Relaxed structures from a DFT study of a free-standing 0.48 nm diameter [001] nanowire of TiSi (Pnma); 6 atoms per repeat

They can include metastable forms, forms that only their symmetry keeps from distorting, and reference structures, such as a clean host or a free molecule. Many lattices were held, and may come from another functional.

A wire (3 Si and 3 Ti atoms), relaxed in PBEsol:
6
Lattice="4.9922 0 0 0 15.4 0 0 -7.7 13.3368" pbc="T F F"
Ti 0.606 4.615 5.607
Si 3.101 4.522 5.718
Si 1.932 2.431 6.076
Ti 4.467 2.562 6.846
Si 4.267 4.871 7.819
Ti 1.735 4.099 7.945

A wire (3 Si and 3 Ti atoms), relaxed in r2SCAN:
6
Lattice="4.9922 0 0 0 15.4 0 0 -7.7 13.3368" pbc="T F F"
Ti 0.604 4.624 5.584
Si 3.101 4.522 5.724
Si 1.936 2.422 6.09
Ti 4.459 2.541 6.826
Si 4.266 4.862 7.83
Ti 1.743 4.129 7.957

A wire (3 Si and 3 Ti atoms, net moment 1.2 μB), relaxed in r2SCAN:
6
Lattice="4.9922 0 0 0 15.4 0 0 -7.7 13.3368" pbc="T F F"
Ti 0.615 4.588 5.632
Si 3.096 4.518 5.682
Si 1.944 2.415 6.076
Ti 4.435 2.57 6.807
Si 4.26 4.874 7.841
Ti 1.76 4.135 7.973
